Relaxed structures: CaCoRuGe2

In CaCoRuGe2, every Co atom was replaced by Fe, Cu, Pd or Ir. Each began in the structure of CaCoRuGe2, and the atoms and the lattice relaxed within its symmetry.

CaCoRuGe2 (I-4m2), relaxed in vdW-DF3-opt1 (Quantum ESPRESSO):
{"group": "I-4m2", "cell": {"a": 4.068, "c": 10.157}, "sites": [["Ca", "2a", 0, 0, 0], ["Co", "2c", 0, 0.5, 0.25], ["Ge", "4e", 0, 0, 0.37], ["Ru", "2d", 0, 0.5, 0.75]]}

CaCoRuGe2 (I-4m2), relaxed in optB86b-vdW (VASP):
{"group": "I-4m2", "cell": {"a": 4.1, "c": 10.241}, "sites": [["Ca", "2a", 0, 0, 0], ["Co", "2c", 0, 0.5, 0.25], ["Ge", "4e", 0, 0, 0.3697], ["Ru", "2d", 0, 0.5, 0.75]]}

CaCoRuGe2 (I-4m2), relaxed in r2SCAN+rVV10 (our DFT code):
{"group": "I-4m2", "cell": {"a": 4.076, "c": 10.164}, "sites": [["Ca", "2a", 0, 0, 0], ["Co", "2c", 0, 0.5, 0.25], ["Ge", "4e", 0, 0, 0.369], ["Ru", "2d", 0, 0.5, 0.75]]}

CaCoRuGe2 (I-4m2), relaxed in HSE06 (our DFT code):
{"group": "I-4m2", "cell": {"a": 4.125, "c": 10.01}, "sites": [["Ca", "2a", 0, 0, 0], ["Co", "2c", 0, 0.5, 0.25], ["Ge", "4e", 0, 0, 0.3646], ["Ru", "2d", 0, 0.5, 0.75]]}

CaCoRuGe2 (I-4m2), relaxed in HISS (our DFT code):
{"group": "I-4m2", "cell": {"a": 4.139, "c": 9.846}, "sites": [["Ca", "2a", 0, 0, 0], ["Co", "2c", 0, 0.5, 0.25], ["Ge", "4e", 0, 0, 0.3626], ["Ru", "2d", 0, 0.5, 0.75]]}

CaCoRuGe2 (I-4m2), relaxed in optB88-vdW (SIESTA):
{"group": "I-4m2", "cell": {"a": 4.127, "c": 10.303}, "sites": [["Ca", "2a", 0, 0, 0], ["Co", "2c", 0, 0.5, 0.25], ["Ge", "4e", 0, 0, 0.3707], ["Ru", "2d", 0, 0.5, 0.75]]}

CaFeRuGe2 (I-4m2), spin-polarized, relaxed in r2SCAN (our DFT code):
{"group": "I-4m2", "cell": {"a": 3.989, "c": 10.937}, "sites": [["Ca", "2a", 0, 0, 0], ["Fe", "2c", 0, 0.5, 0.25], ["Ge", "4e", 0, 0, 0.3798], ["Ru", "2d", 0, 0.5, 0.75]]}

CaFeRuGe2 (I-4m2), spin-polarized, relaxed in optB86b-vdW (VASP):
{"group": "I-4m2", "cell": {"a": 4.039, "c": 10.648}, "sites": [["Ca", "2a", 0, 0, 0], ["Fe", "2c", 0, 0.5, 0.25], ["Ge", "4e", 0, 0, 0.3758], ["Ru", "2d", 0, 0.5, 0.75]]}

CaFeRuGe2 (I-4m2), spin-polarized, relaxed in r2SCAN+rVV10 (our DFT code):
{"group": "I-4m2", "cell": {"a": 3.973, "c": 10.902}, "sites": [["Ca", "2a", 0, 0, 0], ["Fe", "2c", 0, 0.5, 0.25], ["Ge", "4e", 0, 0, 0.3804], ["Ru", "2d", 0, 0.5, 0.75]]}

CaFeRuGe2 (I-4m2), spin-polarized, relaxed in HSE06 (our DFT code):
{"group": "I-4m2", "cell": {"a": 3.982, "c": 11.038}, "sites": [["Ca", "2a", 0, 0, 0], ["Fe", "2c", 0, 0.5, 0.25], ["Ge", "4e", 0, 0, 0.3819], ["Ru", "2d", 0, 0.5, 0.75]]}

CaFeRuGe2 (I-4m2), spin-polarized, relaxed in HISS (our DFT code):
{"group": "I-4m2", "cell": {"a": 3.98, "c": 10.994}, "sites": [["Ca", "2a", 0, 0, 0], ["Fe", "2c", 0, 0.5, 0.25], ["Ge", "4e", 0, 0, 0.3824], ["Ru", "2d", 0, 0.5, 0.75]]}

CaCuRuGe2 (I-4m2), relaxed in optB86b-vdW (VASP):
{"group": "I-4m2", "cell": {"a": 4.067, "c": 10.718}, "sites": [["Ca", "2a", 0, 0, 0], ["Cu", "2c", 0, 0.5, 0.25], ["Ge", "4e", 0, 0, 0.3775], ["Ru", "2d", 0, 0.5, 0.75]]}

CaCuRuGe2 (I-4m2), relaxed in r2SCAN+rVV10 (our DFT code):
{"group": "I-4m2", "cell": {"a": 4.045, "c": 10.604}, "sites": [["Ca", "2a", 0, 0, 0], ["Cu", "2c", 0, 0.5, 0.25], ["Ge", "4e", 0, 0, 0.3771], ["Ru", "2d", 0, 0.5, 0.75]]}

CaCuRuGe2 (I-4m2), relaxed in HSE06 (our DFT code):
{"group": "I-4m2", "cell": {"a": 4.079, "c": 10.602}, "sites": [["Ca", "2a", 0, 0, 0], ["Cu", "2c", 0, 0.5, 0.25], ["Ge", "4e", 0, 0, 0.376], ["Ru", "2d", 0, 0.5, 0.75]]}

CaCuRuGe2 (I-4m2), relaxed in HISS (our DFT code):
{"group": "I-4m2", "cell": {"a": 4.051, "c": 10.609}, "sites": [["Ca", "2a", 0, 0, 0], ["Cu", "2c", 0, 0.5, 0.25], ["Ge", "4e", 0, 0, 0.3767], ["Ru", "2d", 0, 0.5, 0.75]]}

CaPdRuGe2 (I-4m2), relaxed in optB86b-vdW (VASP):
{"group": "I-4m2", "cell": {"a": 4.162, "c": 10.563}, "sites": [["Ca", "2a", 0, 0, 0], ["Ge", "4e", 0, 0, 0.3762], ["Pd", "2c", 0, 0.5, 0.25], ["Ru", "2d", 0, 0.5, 0.75]]}

CaPdRuGe2 (I-4m2), relaxed in r2SCAN+rVV10 (our DFT code):
{"group": "I-4m2", "cell": {"a": 4.138, "c": 10.48}, "sites": [["Ca", "2a", 0, 0, 0], ["Ge", "4e", 0, 0, 0.3759], ["Pd", "2c", 0, 0.5, 0.25], ["Ru", "2d", 0, 0.5, 0.75]]}

CaIrRuGe2 (I-4m2), relaxed in PBEsol (our DFT code):
{"group": "I-4m2", "cell": {"a": 4.19, "c": 10.088}, "sites": [["Ca", "2a", 0, 0, 0], ["Ge", "4e", 0, 0, 0.3716], ["Ir", "2c", 0, 0.5, 0.25], ["Ru", "2d", 0, 0.5, 0.75]]}

CaIrRuGe2 (I-4m2), relaxed in vdW-DF3-opt1 (Quantum ESPRESSO):
{"group": "I-4m2", "cell": {"a": 4.202, "c": 10.079}, "sites": [["Ca", "2a", 0, 0, 0], ["Ge", "4e", 0, 0, 0.3718], ["Ir", "2c", 0, 0.5, 0.25], ["Ru", "2d", 0, 0.5, 0.75]]}

CaIrRuGe2 (I-4m2), relaxed in optB86b-vdW (VASP):
{"group": "I-4m2", "cell": {"a": 4.229, "c": 10.163}, "sites": [["Ca", "2a", 0, 0, 0], ["Ge", "4e", 0, 0, 0.3715], ["Ir", "2c", 0, 0.5, 0.25], ["Ru", "2d", 0, 0.5, 0.75]]}

CaIrRuGe2 (I-4m2), relaxed in r2SCAN+rVV10 (our DFT code):
{"group": "I-4m2", "cell": {"a": 4.201, "c": 10.079}, "sites": [["Ca", "2a", 0, 0, 0], ["Ge", "4e", 0, 0, 0.3708], ["Ir", "2c", 0, 0.5, 0.25], ["Ru", "2d", 0, 0.5, 0.75]]}

CaIrRuGe2 (I-4m2), relaxed in HSE06 (our DFT code):
{"group": "I-4m2", "cell": {"a": 4.223, "c": 10.044}, "sites": [["Ca", "2a", 0, 0, 0], ["Ge", "4e", 0, 0, 0.3684], ["Ir", "2c", 0, 0.5, 0.25], ["Ru", "2d", 0, 0.5, 0.75]]}

CaIrRuGe2 (I-4m2), relaxed in HISS (our DFT code):
{"group": "I-4m2", "cell": {"a": 4.221, "c": 9.95}, "sites": [["Ca", "2a", 0, 0, 0], ["Ge", "4e", 0, 0, 0.3675], ["Ir", "2c", 0, 0.5, 0.25], ["Ru", "2d", 0, 0.5, 0.75]]}

CaIrRuGe2 (I-4m2), relaxed in optB88-vdW (SIESTA):
{"group": "I-4m2", "cell": {"a": 4.265, "c": 10.205}, "sites": [["Ca", "2a", 0, 0, 0], ["Ge", "4e", 0, 0, 0.3722], ["Ir", "2c", 0, 0.5, 0.25], ["Ru", "2d", 0, 0.5, 0.75]]}

CaIrRuGe2 (I-4m2), held on the lattice of CaCoRuGe2, relaxed in r2SCAN (our DFT code):
{"group": "I-4m2", "cell": {"a": 4.091, "c": 10.205}, "sites": [["Ca", "2a", 0, 0, 0], ["Ge", "4e", 0, 0, 0.3745], ["Ir", "2c", 0, 0.5, 0.25], ["Ru", "2d", 0, 0.5, 0.75]]}

CaIrRuGe2 (I-4m2), held on the lattice of CaCoRuGe2, relaxed in PBEsol (our DFT code):
{"group": "I-4m2", "cell": {"a": 4.064, "c": 10.154}, "sites": [["Ca", "2a", 0, 0, 0], ["Ge", "4e", 0, 0, 0.3761], ["Ir", "2c", 0, 0.5, 0.25], ["Ru", "2d", 0, 0.5, 0.75]]}

CaIrRuGe2 (I-4m2), held on the lattice of CaCoRuGe2, relaxed in optB86b-vdW (VASP):
{"group": "I-4m2", "cell": {"a": 4.1, "c": 10.242}, "sites": [["Ca", "2a", 0, 0, 0], ["Ge", "4e", 0, 0, 0.3759], ["Ir", "2c", 0, 0.5, 0.25], ["Ru", "2d", 0, 0.5, 0.75]]}

CaIrRuGe2 (I-4m2), held on the lattice of CaCoRuGe2, relaxed in r2SCAN+rVV10 (our DFT code):
{"group": "I-4m2", "cell": {"a": 4.076, "c": 10.164}, "sites": [["Ca", "2a", 0, 0, 0], ["Ge", "4e", 0, 0, 0.3752], ["Ir", "2c", 0, 0.5, 0.25], ["Ru", "2d", 0, 0.5, 0.75]]}

CaIrRuGe2 (I-4m2), held on the lattice of CaCoRuGe2, relaxed in HSE06 (our DFT code):
{"group": "I-4m2", "cell": {"a": 4.125, "c": 10.01}, "sites": [["Ca", "2a", 0, 0, 0], ["Ge", "4e", 0, 0, 0.3721], ["Ir", "2c", 0, 0.5, 0.25], ["Ru", "2d", 0, 0.5, 0.75]]}

CaIrRuGe2 (I-4m2), held on the lattice of CaCoRuGe2, relaxed in HISS (our DFT code):
{"group": "I-4m2", "cell": {"a": 4.139, "c": 9.846}, "sites": [["Ca", "2a", 0, 0, 0], ["Ge", "4e", 0, 0, 0.3709], ["Ir", "2c", 0, 0.5, 0.25], ["Ru", "2d", 0, 0.5, 0.75]]}
